Relaxed crystal structures

BaMnTc2O6 (Pmc21), relaxed in r2SCAN+U:
{"group": "Pmc2_1", "cell": {"a": 7.953, "b": 5.493, "c": 5.548}, "sites": [["Ba", "2b", 0.5, 0.7552, 0.99], ["Mn", "2a", 0, 0.7477, 0.0546], ["Tc", "4c", 0.2367, 0.2462, 0.0124], ["O", "2a", 0, 0.8574, 0.4685], ["O", "2b", 0.5, 0.7102, 0.5115], ["O", "4c", 0.1877, 0.4501, 0.3123], ["O", "4c", 0.2648, 0.0392, 0.7247]]}
